Relaxed crystal structures

RbTiCl3 (P-6m2), relaxed in PBE:
{"group": "P-6m2", "cell": {"a": 7.415, "c": 5.666}, "sites": [["Rb", "1a", 0, 0, 0], ["Rb", "1d", "1/3", "2/3", 0.5], ["Ti", "2i", "2/3", "1/3", 0.2229], ["Cl", "3j", 0.5001, 0.4999, 0], ["Cl", "3k", 0.8243, 0.1757, 0.5]]}

RbNbBr3 (P63/mmc), relaxed in PBE:
{"group": "P6_3/mmc", "cell": {"a": 8.004, "c": 5.755}, "sites": [["Rb", "2c", "1/3", "2/3", 0.25], ["Nb", "2a", 0, 0, 0], ["Br", "6h", 0.8321, 0.6642, 0.25]]}

LiVCl3 (Cmcm), relaxed in PBE:
{"group": "Cmcm", "cell": {"a": 7.322, "b": 12.784, "c": 5.771}, "sites": [["Li", "4c", 0, 0.2086, 0.25], ["V", "4a", 0, 0, 0], ["Cl", "4c", 0, 0.842, 0.25], ["Cl", "8g", 0.2305, 0.0839, 0.25]]}

RbCrCl3 (P63/mmc), relaxed in PBE:
{"group": "P6_3/mmc", "cell": {"a": 7.208, "c": 6.066}, "sites": [["Rb", "2c", "1/3", "2/3", 0.25], ["Cr", "2a", 0, 0, 0], ["Cl", "6h", 0.8413, 0.6826, 0.25]]}

RbCrCl3 (C2/c), relaxed in PBE:
{"group": "C2/c", "cell": {"a": 7.308, "b": 12.251, "c": 6.355, "beta": 92.95}, "sites": [["Rb", "4e", 0, 0.3373, 0.25], ["Cr", "4a", 0, 0, 0], ["Cl", "4e", 0, 0.8515, 0.25], ["Cl", "8f", 0.2411, 0.0847, 0.3217]]}

RbScCl3 (P63/mmc), relaxed in PBE:
{"group": "P6_3/mmc", "cell": {"a": 7.451, "c": 5.95}, "sites": [["Rb", "2c", "1/3", "2/3", 0.25], ["Sc", "2a", 0, 0, 0], ["Cl", "6h", 0.8354, 0.6708, 0.25]]}
